Relaxed structures: amorphous SiO2/HfO2 with an oxide layer of 75% Pm and 25% Ga

Each slab has the added oxide between SiO2 below and HfO2 above. Learned potentials melted, quenched and relaxed it. DFT then relaxed only its middle, for up to 12 steps.

A slab (Ga2Hf24O108Pm6Si24), relaxed in r2SCAN:
164
Lattice="10.5 0 0 0 10.5 0 0 0 29" pbc="T T F"
O 1.267 0.123 5.143
O 0.49 7.967 5.247
O 6.557 0.323 5.337
O 2.345 2.781 5.315
O 9.202 10.196 5.384
O 3.813 0.568 5.455
O 9.549 5.747 5.636
O 5.148 8.707 5.744
Si 0.176 9.542 5.715
Si 2.338 1.19 5.772
O 1.743 5.409 5.8
O 7.135 4.186 5.961
O 4.388 4.452 6.028
Si 0.481 6.482 6.033
Si 5.132 10.328 6
O 7.004 6.656 6.057
Si 2.765 4.144 6.17
Si 8.097 5.47 6.337
Si 7.849 10.387 6.268
Si 6.256 7.944 6.675
Si 5.749 4.013 6.851
O 7.51 8.94 6.939
O 0.181 9.492 7.329
O 1.971 1.234 7.356
O 5.652 2.505 7.405
O 7.8 0.941 7.53
O 5.297 0.058 7.626
O 0.517 6.892 7.607
O 2.685 3.723 7.74
O 8.501 5.274 7.912
O 5.387 7.601 8.006
Si 6.307 1.23 8.177
O 5.978 4.854 8.242
Si 0.326 8.301 8.397
Si 2.272 2.344 8.486
Si 7.315 5.276 9.067
O 9.512 8.209 9.334
O 1.673 8.324 9.312
O 3.675 2.247 9.453
O 1.068 2.271 9.563
Si 5.581 7.658 9.585
O 6.369 1.179 9.771
O 6.797 6.617 9.849
O 7.888 4.315 10.192
O 4.122 7.372 10.215
O 6.085 9.087 10.162
Si 2.562 7.727 10.541
O 8.411 10.237 10.566
Si 6.803 10.431 10.692
Si 9.067 8.773 10.753
Si 4.19 2.828 10.885
O 5.696 3.383 11.151
O 1.962 6.356 11.167
O 3.156 3.983 11.392
Pm 10.458 1.989 11.526
Si 7.302 3.614 11.553
O 2.546 8.953 11.568
O 8.259 2.329 11.713
O 8.153 7.83 11.766
O 4.089 1.546 11.895
O 0.501 4.213 11.868
O 10.277 8.884 11.857
Si 1.992 4.936 11.951
O 6.37 0.121 12.238
O 7.448 4.603 12.829
Si 5.006 0.718 12.902
Si 9.374 7.949 12.912
Si 2.496 9.673 12.994
O 1.634 0.549 13.066
O 4.172 9.864 13.278
O 10.079 6.6 13.369
O 1.989 5.089 13.601
Ga 0.048 4.771 13.67
O 5.104 5.941 13.945
Pm 6.085 7.971 14.031
O 10.201 2.757 14.114
O 5.415 1.515 14.233
O 2.141 8.662 14.196
O 8.774 8.69 14.192
Ga 6.672 5.035 14.442
Pm 1.523 1.512 15.273
O 3.398 2.921 15.322
O 7.331 6.619 15.307
O 9.871 5.065 15.416
O 7.233 3.674 15.528
Pm 3.476 5.337 15.511
Si 4.512 1.741 15.593
O 3.624 0.371 15.756
Hf 9.168 3.269 15.806
Pm 9.873 7.351 15.764
O 4.865 7.998 15.973
Hf 2.99 8.907 16.026
O 1.855 7.057 16.306
O 1.208 10.062 16.438
O 5.423 5.112 16.695
O 5.421 2.049 16.839
O 0.397 2.871 16.778
Hf 6.545 6.91 17.341
O 8.447 7.915 17.299
O 8.21 2.441 17.591
Hf 6.403 3.585 17.625
O 2.707 5.062 17.991
O 7.718 5.273 17.984
O 2.813 8.73 18.058
O 2.248 1.71 18.176
Hf 1.606 6.942 18.355
Hf 1.231 3.578 18.467
O 0.129 5.502 18.475
Hf 1.26 10.222 18.462
O 6.591 8.557 18.599
O 9.903 0.32 18.73
O 0.21 8.361 18.669
O 5.146 6.51 18.91
O 4.941 3.449 19.128
Hf 8.536 8.797 19.133
O 4.999 0.393 19.15
Hf 8.692 1.753 19.463
Hf 3.752 1.692 19.605
O 10.129 3.249 19.599
Hf 8.924 5.105 19.583
Hf 3.981 5.15 19.687
Pm 4.591 8.791 19.667
O 7.774 0.023 20.049
O 7.617 3.512 19.988
O 2.68 6.835 20.04
O 2.491 0.004 20.076
O 2.518 3.538 20.086
O 8.338 6.981 20.063
O 0.802 1.722 21.664
O 6.048 1.728 21.669
O 0.793 5.226 21.668
O 6.045 5.222 21.654
O 0.795 8.717 21.669
O 6.048 8.718 21.663
O 3.326 1.721 21.863
O 8.575 1.725 21.857
O 3.319 5.222 21.856
O 8.572 5.225 21.866
O 3.323 8.72 21.857
O 8.574 8.726 21.87
Hf 2.209 3.471 22.147
Hf 7.458 3.475 22.148
Hf 7.46 6.974 22.148
Hf 2.211 10.471 22.149
Hf 2.205 6.972 22.151
Hf 7.462 10.475 22.153
Hf 10.045 1.724 23.246
Hf 4.796 5.221 23.239
Hf 4.794 8.719 23.245
Hf 4.794 1.722 23.252
Hf 10.043 5.223 23.255
Hf 10.046 8.723 23.256
O 0.838 3.475 23.619
O 6.088 3.478 23.62
O 0.837 6.974 23.629
O 6.087 6.968 23.615
O 0.839 10.473 23.619
O 6.087 10.471 23.62
O 3.647 3.473 23.673
O 8.897 3.472 23.676
O 3.647 6.971 23.672
O 8.896 6.975 23.681
O 3.648 10.47 23.676
O 8.899 10.48 23.681

A slab (Ga2Hf24O108Pm6Si24), relaxed in r2SCAN:
164
Lattice="10.5 0 0 0 10.5 0 0 0 29" pbc="T T F"
O 7.506 3.908 5.089
O 5.923 6.235 5.279
O 10.264 2.8 5.366
Si 6.281 4.722 5.85
Si 8.931 3.667 5.875
O 4.933 3.802 5.922
O 3.517 6.931 5.908
O 5.306 8.948 5.921
O 1.143 0.468 5.996
O 2.437 2.69 6.003
Si 5.055 7.336 6.144
O 4.754 1.205 6.214
O 9.44 5.187 6.185
Si 0.943 2.064 6.282
O 1.452 8.335 6.403
Si 3.985 2.627 6.551
O 1.377 5.684 6.727
Si 2.263 7.018 6.911
Si 4.836 10.209 6.879
Si 1.723 9.815 6.981
O 8.547 2.899 7.258
O 6.855 5.044 7.339
O 3.308 9.922 7.306
Si 10.419 5.594 7.406
O 5.298 7.05 7.731
O 0.447 2.175 7.851
O 3.798 2.827 8.156
O 10.167 6.987 8.183
O 5.816 10.239 8.185
Si 6.586 6.3 8.324
Si 9.658 3 8.436
O 7.691 7.498 8.389
O 1.031 9.946 8.403
O 2.628 7.058 8.491
O 10.247 4.505 8.588
Si 9.074 7.424 9.3
Si 5.879 0.443 9.656
Si 3.727 2.495 9.737
O 6.951 1.618 9.845
O 6.016 5.832 9.824
O 9.56 8.879 9.774
O 9.323 2.518 9.889
Si 0.579 9.45 9.861
O 4.403 1.055 9.951
Si 2.936 7.442 9.999
O 4.347 8.136 10.322
O 4.584 3.68 10.413
O 1.646 8.329 10.438
O 2.316 2.458 10.552
O 3.185 5.923 10.597
O 9.003 6.443 10.585
Si 4.702 5.247 10.705
O 6.182 9.841 10.79
O 0.469 0.18 10.869
Si 8.016 2.348 10.863
O 7.574 3.752 11.426
Si 5.126 8.881 11.556
O 8.608 1.225 11.923
Pm 0.346 5.305 12.047
Si 10.128 0.689 12.181
Si 2.053 2.438 12.183
O 5.145 5.455 12.223
Pm 7.36 6.028 12.179
O 3.901 9.643 12.27
O 0.52 2.037 12.536
O 5.976 8.018 12.61
O 2.182 3.968 12.72
O 0.911 7.128 12.833
O 3.161 1.518 12.951
O 10.167 10.016 13.264
O 9.016 4.918 13.45
Si 3.55 0.027 13.579
Ga 0.907 8.723 13.693
Pm 4.198 4.34 13.996
O 6.518 3.788 14.144
O 2.3 9.827 14.329
O 8.072 7.294 14.416
O 4.895 0.037 14.508
Si 8.059 4.111 14.516
O 8.724 2.675 14.921
Pm 6.317 8.556 14.961
O 3.939 2.469 15.407
O 0.465 8.072 15.372
Pm 6.282 1.719 15.48
O 1.171 1.935 15.631
Hf 9.491 6.778 15.707
O 7.449 10.285 15.709
Ga 10.289 3.152 15.764
O 0.387 4.938 15.78
O 4.32 5.453 15.78
O 8.099 5.042 15.859
Si 2.631 2.218 16.285
Pm 0.816 9.779 16.875
O 9.027 8.361 17.114
O 2.462 3.482 17.322
O 2.848 0.994 17.379
O 6.188 3.462 17.361
O 5.918 8.749 17.419
O 9.654 3.378 17.532
O 2.847 8.818 17.476
O 9.516 0.618 17.61
O 5.994 0.831 17.634
Hf 4.402 4.95 17.686
O 6.173 6.027 17.697
O 9.577 6.007 17.716
Hf 7.807 10.014 17.737
O 2.534 6.001 17.761
Hf 7.794 4.734 17.921
Hf 0.848 4.867 17.939
Hf 4.356 9.965 18.058
O 0.705 8.551 18.858
Hf 9.629 2.002 19.113
Hf 6.074 2.248 19.121
O 4.301 3.352 19.13
Hf 6.075 7.44 19.144
Hf 2.53 7.515 19.087
Hf 9.507 7.505 19.123
Hf 2.534 2.204 19.215
O 7.845 3.312 19.342
O 7.783 8.643 19.321
O 0.886 3.411 19.352
O 7.802 0.816 19.529
O 4.359 6.118 19.505
O 4.355 8.634 19.518
O 4.268 0.835 19.609
O 0.902 0.897 19.567
O 0.78 6.138 19.602
O 7.829 6.072 19.582
O 2.572 7.248 21.234
O 9.576 7.249 21.238
O 6.07 7.252 21.234
O 2.573 2.001 21.25
O 6.074 2.005 21.25
O 9.574 2 21.252
O 2.573 4.719 21.435
O 6.075 4.723 21.437
O 9.577 4.719 21.433
O 2.573 9.973 21.442
O 6.075 9.977 21.445
O 9.573 9.973 21.441
Hf 0.824 0.587 21.733
Hf 4.324 0.587 21.733
Hf 7.825 0.589 21.735
Hf 0.826 5.835 21.716
Hf 4.323 5.835 21.716
Hf 7.827 5.835 21.714
Hf 2.574 3.25 22.833
Hf 6.075 3.253 22.832
Hf 9.576 3.253 22.832
Hf 2.572 8.494 22.823
Hf 6.073 8.495 22.823
Hf 9.573 8.497 22.825
O 0.827 1.954 23.209
O 4.325 1.953 23.208
O 7.825 1.955 23.209
O 4.323 4.396 23.249
O 7.827 4.398 23.247
O 0.827 7.199 23.193
O 4.322 7.198 23.192
O 7.822 7.2 23.187
O 0.824 4.397 23.251
O 0.821 9.641 23.255
O 4.322 9.639 23.253
O 7.824 9.641 23.256

A slab (Ga2Hf24O108Pm6Si24), relaxed in r2SCAN:
164
Lattice="10.5 0 0 0 10.5 0 0 0 29" pbc="T T F"
O 0.204 5.249 5.108
O 2.096 7.242 5.241
O 9.776 2.42 5.362
O 7.37 8.236 5.446
O 7.091 1.838 5.508
O 10 7.893 5.463
O 4.869 7.239 5.577
O 8.949 10.359 5.572
Si 0.604 6.722 5.728
Si 10.411 3.842 5.945
Si 8.625 1.405 5.994
Si 8.78 8.806 6.045
O 4.255 3.054 6.113
Si 3.409 7.758 6.086
O 3.461 9.398 6.11
Si 6.324 7.329 6.299
Si 5.748 2.313 6.396
O 1.421 3.504 6.528
O 7.015 5.874 6.488
O 5.224 0.851 6.917
O 9.135 4.276 6.857
Si 2.862 2.906 7.034
Si 3.783 0.12 7.141
O 2.651 1.291 7.104
O 6.499 3.457 7.268
Si 7.624 4.631 7.312
O 0.657 6.54 7.346
O 8.755 1.414 7.637
O 3.221 7.095 7.564
O 8.639 8.682 7.693
O 6.136 8.044 7.762
Si 1.826 6.92 8.387
O 3.176 3.6 8.493
O 3.758 9.966 8.602
Si 7.291 8.768 8.652
O 7.843 4.937 8.875
O 7.026 10.352 8.9
Si 8.135 1.074 9.069
O 1.647 8.335 9.162
O 1.795 5.625 9.406
O 7.379 2.362 9.647
O 0.891 2.917 9.585
Si 2.104 4.033 9.63
Si 2.567 9.588 9.683
O 1.617 0.378 9.936
O 9.511 0.836 9.911
Si 7.691 3.895 10.105
O 7.54 8.164 10.151
Si 0.462 1.478 10.275
O 8.996 3.986 11
O 6.364 4.368 10.976
O 2.839 3.893 11.059
O 3.259 9.095 11.082
O 5.496 2.014 11.734
Si 7.963 8.578 11.688
O 9.603 8.839 11.718
O 0.36 1.72 11.865
O 7.177 9.91 12.23
Si 5.875 3.484 12.254
Ga 5.66 0.432 12.582
Si 2.961 4.002 12.651
Si 2.986 9.142 12.699
Pm 8.818 5.222 12.804
O 7.755 7.353 12.752
O 1.433 9.633 12.868
O 4.543 4.115 13.055
Si 0.031 8.821 13.065
O 2.195 5.311 13.161
Si 0.682 2.34 13.299
O 2.281 2.7 13.349
O 4.156 10.089 13.296
O 7.013 3.799 13.392
O 0.489 7.249 13.39
O 3.058 7.729 13.536
O 10.311 3.636 13.702
Si 1.914 6.657 14.02
O 6.143 1.105 14.204
O 9.603 9.339 14.274
O 0.199 1.215 14.384
Pm 8.272 0.888 14.644
O 9.08 5.789 15.024
Pm 8.072 7.798 15.135
Pm 5.923 4.238 15.442
O 1.808 6.198 15.575
Pm 4.809 0.39 15.816
Ga 1.247 0.79 15.825
Pm 10.496 4.399 15.92
O 2.571 10.047 15.893
O 4.405 2.632 16.049
O 7.608 2.696 15.999
O 6.678 6.286 16.129
O 7.368 9.906 16.075
O 1.502 2.576 16.179
Hf 3.003 3.008 17.397
O 3.927 4.863 17.449
O 0.605 0.294 17.516
O 8.725 7.964 17.563
O 3.627 8.038 17.666
O 6.093 0.92 17.813
O 1.065 7.91 17.821
O 3.369 0.986 17.874
O 6.481 4.451 17.912
O 1.366 4.58 17.855
Hf 2.464 6.35 17.924
Hf 7.508 2.661 17.97
O 9.233 3.776 17.971
Hf 7.377 6.396 18.017
O 6.265 8.108 18.015
Hf 2.34 9.611 17.989
Hf 7.561 9.747 18.164
O 8.654 1.088 18.332
O 9.094 6.08 19.231
Hf 10.16 7.847 19.248
Hf 10.34 0.743 19.342
O 3.831 2.924 19.344
Hf 4.988 4.584 19.341
Hf 4.828 1.025 19.401
Hf 10.492 4.495 19.359
Hf 4.849 8.043 19.406
O 3.758 6.261 19.545
O 9.076 9.533 19.564
O 3.752 9.736 19.57
O 0.72 2.601 19.773
O 6.364 2.687 19.815
O 1.107 6.244 19.788
O 6.306 6.25 19.804
O 1.122 9.691 19.791
O 6.289 9.816 19.85
O 5.133 0.955 21.479
O 10.385 0.956 21.478
O 5.133 4.455 21.481
O 10.384 4.454 21.475
O 5.134 7.954 21.477
O 10.383 7.96 21.477
O 2.413 0.959 21.672
O 7.662 0.952 21.678
O 2.412 4.458 21.674
O 7.66 4.451 21.674
O 2.411 7.96 21.669
O 7.661 7.956 21.676
Hf 1.298 2.708 21.96
Hf 6.547 2.702 21.964
Hf 1.298 6.21 21.958
Hf 6.548 6.204 21.962
Hf 1.295 9.709 21.958
Hf 6.547 9.705 21.963
Hf 3.881 0.956 23.064
Hf 9.135 0.954 23.066
Hf 3.884 4.457 23.065
Hf 9.135 4.453 23.061
Hf 3.881 7.958 23.061
Hf 9.134 7.957 23.064
O 5.178 2.705 23.437
O 10.429 2.708 23.434
O 5.18 6.209 23.437
O 10.43 6.209 23.431
O 5.172 9.705 23.431
O 10.425 9.709 23.433
O 2.736 2.709 23.489
O 7.988 2.705 23.491
O 2.738 6.209 23.485
O 7.99 6.204 23.486
O 2.731 9.709 23.488
O 7.983 9.705 23.496

A slab (Ga2Hf24O108Pm6Si24), relaxed in r2SCAN:
164
Lattice="10.5 0 0 0 10.5 0 0 0 29" pbc="T T F"
O 7.592 0.254 5.205
O 5.003 0.852 5.195
O 8.409 8.034 5.21
O 10.147 10.115 5.431
O 2.281 0.068 5.481
O 4.732 4.597 5.645
O 7.334 5.437 5.582
Si 8.635 9.6 5.733
O 6.743 2.852 5.751
Si 6.46 1.243 5.865
O 3.147 2.494 5.948
O 2.041 4.934 5.919
Si 3.574 0.929 5.994
O 9.927 5.965 6.015
Si 8.407 6.592 6.041
Si 6.264 4.363 6.2
Si 3.355 4.049 6.333
Si 0.918 10.482 6.38
Si 0.693 5.272 6.786
O 0.814 1.424 7.102
O 8.428 9.501 7.342
O 3.861 0.274 7.469
O 6.341 0.931 7.458
O 0.218 3.897 7.451
O 7.872 6.981 7.533
O 5.873 8.886 7.649
O 0.94 9.397 7.584
O 6.105 4.55 7.832
O 3.555 4.084 7.959
O 1.153 6.205 8.014
Si 7.405 8.448 8.037
Si 5.293 10.36 8.11
Si 0.314 2.493 8.192
O 9.287 2.164 8.585
Si 4.897 4.13 8.873
Si 0.725 9.722 9.212
O 1.423 2.577 9.366
O 3.121 7.022 9.414
Si 1.49 6.808 9.46
O 5.327 2.693 9.645
O 7.745 8.533 9.601
O 4.977 0.038 9.679
O 7.274 0.798 9.734
O 9.856 10.462 9.686
Si 8.794 1.216 9.797
O 0.848 8.26 9.849
O 1.857 0.088 10.096
O 4.676 5.1 10.118
Si 5.832 1.275 10.36
Si 4.341 6.638 10.463
Si 1.782 1.649 10.632
O 0.684 5.936 10.586
O 5.836 7.275 10.617
Si 7.357 7.809 10.993
O 8.739 2.143 11.112
O 8.504 6.612 11.21
O 3.095 1.992 11.514
O 0.623 1.879 11.708
Si 9.934 5.933 11.65
O 3.566 6.963 11.818
O 5.846 1.014 11.944
O 9.771 4.362 12.001
Si 9.812 2.741 12.151
O 7.363 8.807 12.258
Pm 2.601 9.218 12.841
O 10.409 6.724 13.007
Si 2.936 2.422 13.12
Ga 6.203 10.06 13.056
O 4.792 8.85 13.213
O 1.95 3.62 13.48
Ga 4.413 7.026 13.464
O 9.476 2.297 13.618
O 4.467 2.896 13.551
O 5.452 5.563 13.738
O 2.395 1.048 13.876
O 2.685 7.184 14.078
O 0.569 9.027 14.201
Si 5.084 4.103 14.444
Si 10.32 7.566 14.391
O 6.373 0.342 14.768
Pm 8.023 2.008 15.147
O 8.854 7.543 15.087
O 6.505 3.812 15.168
O 3.093 9.562 15.167
Pm 1.272 4.441 15.386
Hf 1.357 0.156 15.597
O 3.941 4.372 15.584
Pm 6.891 6.423 15.622
O 0.701 6.751 15.582
O 9.659 3.797 15.941
O 4.695 7.247 15.91
Hf 2.65 7.765 15.953
O 10.048 0.852 16.138
Pm 4.694 0.283 16.547
O 2.453 0.973 17.047
O 1.183 9.022 16.953
O 2.119 3.407 17.282
O 8.13 5.661 17.435
O 2.888 6.147 17.478
Pm 9.777 7.476 17.489
O 6.651 7.868 17.482
O 8.011 2.141 17.575
Hf 3.973 4.101 17.57
O 3.669 9.003 17.656
Hf 9.278 3.961 17.823
O 8.726 9.437 17.81
O 5.115 2.511 17.933
Hf 9.571 0.705 18.088
Hf 4.703 7.337 18.089
O 0.173 5.32 18.247
O 5.448 5.388 18.161
O 6.002 0.151 18.488
O 10.469 2.565 18.702
Hf 1.922 2.047 18.904
Hf 2.095 9.286 19.016
O 0.693 0.246 19.118
Hf 6.721 1.981 19.116
Hf 7.192 9.113 19.11
Hf 1.773 5.941 19.214
Hf 7.111 5.946 19.217
O 0.801 7.682 19.182
O 2.992 4.008 19.539
O 7.865 3.967 19.515
O 3.161 0.516 19.637
O 8.471 7.413 19.61
O 8.202 0.565 19.685
O 3.236 7.446 19.657
O 5.863 7.557 19.738
O 1.911 2.23 21.261
O 7.16 2.233 21.272
O 1.909 5.734 21.265
O 7.156 5.736 21.278
O 1.907 9.225 21.261
O 7.154 9.229 21.274
O 4.44 2.229 21.462
O 9.687 2.231 21.466
O 4.439 5.729 21.459
O 9.685 5.731 21.466
O 4.436 9.227 21.467
O 9.683 9.226 21.47
Hf 3.327 0.477 21.744
Hf 3.325 3.978 21.744
Hf 3.322 7.477 21.747
Hf 8.575 0.478 21.756
Hf 8.573 3.979 21.759
Hf 8.569 7.479 21.76
Hf 0.665 2.227 22.849
Hf 5.91 2.228 22.856
Hf 0.66 5.728 22.852
Hf 5.904 5.728 22.859
Hf 0.663 9.225 22.851
Hf 5.908 9.227 22.859
O 1.958 0.475 23.215
O 7.205 0.48 23.227
O 1.958 3.974 23.218
O 7.205 3.976 23.233
O 1.958 7.48 23.225
O 7.205 7.483 23.238
O 4.763 0.479 23.278
O 10.018 0.479 23.278
O 4.761 3.981 23.275
O 10.017 3.981 23.28
O 4.761 7.475 23.278
O 10.016 7.475 23.282

A slab (Ga2Hf24O108Pm6Si24), relaxed in r2SCAN:
164
Lattice="10.5 0 0 0 10.5 0 0 0 29" pbc="T T F"
O 1.678 7.81 5.005
O 2.26 10.498 5.238
O 1.025 2.388 5.448
O 1.518 5.007 5.503
O 9.948 6.637 5.471
O 4.038 8.484 5.657
O 7.526 5.428 5.777
Si 1.042 6.544 5.787
Si 2.509 8.99 5.763
Si 2.102 1.363 6.113
O 3.497 2.172 6.103
O 5.216 6.1 6.138
O 5.747 3.474 6.178
Si 0.705 3.779 6.223
O 9.637 4.157 6.196
O 5.687 0.768 6.263
Si 9.001 5.64 6.325
Si 6.244 4.941 6.624
Si 4.978 2.168 6.718
Si 4.938 7.596 6.666
O 6.199 8.6 6.938
O 2.074 9.091 7.316
O 1.365 6.654 7.386
Si 6.011 10.142 7.405
O 1.629 1.094 7.662
O 0.963 3.523 7.825
O 8.922 6.267 7.817
O 4.189 7.248 8.034
O 7.383 0.137 8.072
O 9.574 1.588 8.121
O 6.573 4.87 8.231
Si 1.471 7.997 8.311
O 4.911 2.234 8.361
O 4.709 10.22 8.43
Si 0.591 2.062 8.465
O 10.448 8.305 8.738
Si 8.236 1.189 8.94
Si 6.092 3.407 8.995
Si 9.509 6.987 9.139
O 7.414 2.548 9.18
Si 3.844 7.435 9.608
O 2.282 7.777 9.665
O 0.953 2.077 10.023
O 10.384 5.913 10.012
O 8.245 7.45 10.023
Si 4.464 10.363 10.03
O 8.685 0.447 10.283
O 3.152 0.73 10.445
O 3.144 3.514 10.498
O 5.649 3.951 10.453
O 4.104 6.105 10.473
O 4.461 8.723 10.471
Si 2.349 2.11 10.826
O 5.665 0.508 10.875
Si 4.247 4.571 11.033
O 8.825 4.223 11.468
Si 9.98 5.321 11.494
Si 8.053 7.436 11.657
Si 8.646 0.003 11.841
O 7.969 9.016 12.034
O 6.726 6.638 12.098
O 0.805 4.685 12.232
O 9.366 6.649 12.281
O 1.998 2.242 12.397
Si 5.937 0.886 12.464
O 7.551 1.061 12.545
O 4.461 4.764 12.619
O 9.982 0.142 12.651
O 5.26 2.311 12.831
Pm 7.089 4.274 12.802
Pm 4.744 7.871 12.928
Si 1.233 3.46 13.222
O 5.462 10.141 13.362
Ga 4.108 3.388 13.902
O 2.956 8.203 14.061
O 0.103 2.941 14.221
O 2.403 3.931 14.275
O 7.767 3.125 14.678
O 6.239 8.03 14.656
Pm 9.603 0.883 14.752
O 6.311 5.366 14.801
Ga 6.097 9.809 15.216
O 4.782 2.959 15.531
Si 6.23 6.753 15.676
O 7.625 0.159 15.75
Hf 2.456 8.904 15.821
O 0.971 10.254 15.791
O 4.38 9.89 15.879
Hf 6.555 3.651 16.064
Pm 0.968 3.642 16.352
O 4.761 6.712 16.375
O 7.513 6.883 16.621
O 1.619 7.341 16.736
O 9.917 1.871 16.894
O 2.258 1.998 16.958
Pm 4.361 1.144 17.314
O 6.536 2.195 17.445
O 6.302 4.841 17.844
Hf 0.915 0.732 17.85
Hf 8.038 0.781 17.92
O 10.165 4.777 17.913
O 2.602 9.975 17.879
O 2.616 4.821 17.965
O 9.676 10.059 18.034
O 6.342 10.155 18.015
Hf 4.428 6.032 18.23
O 9.667 7.264 18.331
Hf 1.052 6.452 18.422
Hf 7.822 6.425 18.555
O 3.134 7.315 18.938
O 5.888 7.271 18.901
O 8.438 2.358 19.224
O 0.987 2.514 19.223
O 4.162 2.357 19.286
Pm 6.281 3.308 19.576
Hf 9.848 3.716 19.606
Hf 2.708 3.634 19.657
Hf 9.708 8.86 19.664
Hf 2.631 9.083 19.695
Hf 6.298 9.093 19.679
O 0.961 7.844 19.919
O 8.116 4.976 20.024
O 7.966 7.851 19.995
O 0.981 10.367 19.993
O 7.967 10.362 20.045
O 4.417 4.939 20.052
O 4.468 9.96 20.122
O 1.03 5.023 20.159
O 2.742 3.869 21.781
O 6.244 3.869 21.782
O 9.744 3.871 21.784
O 2.744 9.119 21.77
O 6.241 9.122 21.771
O 9.744 9.125 21.769
O 2.743 1.145 21.965
O 6.243 1.146 21.968
O 9.743 1.15 21.966
O 2.744 6.393 21.976
O 6.244 6.394 21.974
O 9.744 6.396 21.964
Hf 0.992 0.031 22.252
Hf 4.492 0.029 22.25
Hf 7.993 0.032 22.251
Hf 0.992 5.279 22.265
Hf 4.493 5.279 22.266
Hf 7.994 5.278 22.266
Hf 2.743 2.611 23.36
Hf 6.243 2.611 23.363
Hf 9.743 2.612 23.364
Hf 2.744 7.868 23.357
Hf 6.244 7.868 23.357
Hf 9.744 7.866 23.351
O 0.994 3.905 23.737
O 4.492 3.905 23.735
O 7.992 3.904 23.739
O 0.992 9.157 23.723
O 4.491 9.158 23.724
O 7.99 9.158 23.72
O 0.993 1.462 23.783
O 4.491 1.463 23.781
O 7.993 1.463 23.785
O 0.988 6.718 23.787
O 4.494 6.718 23.789
O 7.997 6.719 23.786

A slab (Ga2Hf24O108Pm6Si24), relaxed in r2SCAN:
164
Lattice="10.5 0 0 0 10.5 0 0 0 29" pbc="T T F"
O 0.426 2.668 5.114
O 3.056 2.138 5.236
O 5.72 2.302 5.179
O 8.345 2.953 5.266
O 6.562 4.777 5.745
Si 6.883 3.196 5.874
Si 4.426 1.811 6.027
Si 9.728 3.36 5.974
Si 1.737 2.535 6.07
O 10.031 4.957 6.1
O 4.343 6.039 6.069
O 3.531 8.483 6.147
O 1.696 6.511 6.248
O 4.562 0.267 6.403
Si 3.181 6.99 6.649
O 1.871 3.975 6.838
Si 5.746 5.693 6.793
Si 0.891 5.282 6.94
O 1.403 1.349 7.146
O 6.633 6.939 7.282
Si 4.098 9.515 7.27
O 4.299 2.592 7.45
O 6.863 2.815 7.469
O 9.836 2.84 7.529
O 9.449 0.381 8.004
Si 0.095 1.511 8.101
O 5.412 4.876 8.155
O 5.341 8.984 8.159
Si 5.512 3.273 8.269
O 3.284 7.019 8.284
O 7.892 8.933 8.331
O 2.936 9.624 8.422
O 0.522 5.616 8.478
Si 6.588 8.017 8.486
Si 8.573 10.193 9.136
Si 2.728 8.164 9.287
O 7.61 0.911 9.626
O 0.682 1.546 9.551
O 5.513 2.529 9.678
O 1.272 7.684 9.786
Si 0.683 6.153 9.986
O 6.336 7.894 10.142
Pm 2.696 1.119 10.338
Si 6.351 1.371 10.491
O 9.314 9.714 10.501
O 3.598 8.344 10.606
O 5.48 10.478 10.564
O 9.761 6.275 10.743
O 1.603 5.098 10.835
Si 5.984 9.061 11.277
O 1.639 2.426 11.714
O 4.095 2.131 11.829
O 6.675 2.036 11.926
Si 1.185 3.914 11.956
O 10.045 3.997 12.013
Si 9.331 5.444 12.088
O 7.728 5.46 12.141
Si 8.937 9.68 12.085
Si 3.319 8.761 12.196
O 7.331 9.313 12.162
O 2.565 10.18 12.158
O 4.938 8.977 12.549
O 5.404 4.331 12.637
Si 5.335 2.686 12.652
O 9.744 8.492 12.78
O 9.14 0.511 12.95
O 2.742 7.599 13.079
Si 6.543 5.367 13.253
O 1.904 4.306 13.369
O 9.972 6.045 13.459
O 5.685 6.689 13.495
Pm 2.71 1.529 13.802
Pm 3.506 5.781 14.028
Si 9.786 7.538 14.099
O 0.535 1.903 14.171
O 5.064 2.274 14.17
Si 9.599 1.217 14.37
O 7.101 4.774 14.654
O 8.321 7.564 14.832
O 8.655 2.396 14.868
Pm 6.29 8.654 14.913
O 0.517 7.889 15.029
Pm 0.619 3.892 15.428
O 2.388 10.335 15.537
O 9.74 0.074 15.561
Pm 6.655 2.632 15.82
Ga 0.789 9.497 15.775
O 6.256 0.134 15.883
O 2.612 2.534 15.885
O 2.384 5.46 15.889
Ga 7.816 6.016 15.954
O 9.522 5.377 16.267
O 6.04 6.77 16.276
Hf 2.867 1.073 17.154
O 4.787 1.88 17.444
O 7.833 1.631 17.631
O 7.229 4.193 17.551
O 0.402 9.337 17.566
O 0.807 1.44 17.66
O 0.823 4.186 17.791
O 4.42 4.408 17.758
O 7.849 9.534 17.809
O 4.304 9.846 17.782
Hf 2.632 5.41 17.856
O 7.974 6.639 17.914
Hf 6.132 0.326 17.958
Hf 9.505 0.426 17.96
Hf 5.91 5.804 18.139
O 3.94 6.894 18.246
Hf 9.845 5.743 18.267
O 1.161 6.748 18.35
O 2.76 1.859 19.148
Hf 7.769 3.047 19.233
Hf 0.919 2.814 19.279
Hf 4.469 3.014 19.267
Hf 7.843 8.222 19.319
Hf 0.723 8.455 19.329
Hf 4.364 8.537 19.298
O 9.561 1.912 19.418
O 6.139 1.849 19.542
O 6.07 7.234 19.527
O 2.579 4.361 19.73
O 9.455 4.417 19.703
O 9.598 7.226 19.669
O 6.091 9.683 19.741
O 9.6 9.765 19.733
O 6.077 4.442 19.806
O 2.524 9.302 19.775
O 0.816 3.234 21.429
O 4.319 3.234 21.426
O 7.826 3.232 21.43
O 0.816 8.485 21.419
O 4.317 8.486 21.419
O 7.821 8.481 21.421
O 0.816 0.512 21.613
O 4.32 0.512 21.615
O 7.819 0.509 21.61
O 0.814 5.76 21.621
O 4.316 5.759 21.622
O 7.819 5.758 21.622
Hf 2.564 4.645 21.912
Hf 6.067 4.647 21.913
Hf 9.566 4.641 21.916
Hf 2.566 9.898 21.899
Hf 6.068 9.895 21.903
Hf 9.567 9.892 21.899
Hf 0.816 1.977 23.009
Hf 4.319 1.981 23.008
Hf 7.82 1.974 23.008
Hf 0.815 7.233 23.005
Hf 4.314 7.234 23.006
Hf 7.817 7.231 23.008
O 2.567 0.831 23.428
O 6.071 0.83 23.431
O 9.565 0.826 23.429
O 2.569 3.272 23.383
O 6.066 3.273 23.383
O 9.568 3.269 23.391
O 2.564 6.084 23.436
O 6.066 6.086 23.435
O 9.564 6.082 23.439
O 2.563 8.525 23.372
O 6.063 8.527 23.378
O 9.567 8.524 23.377
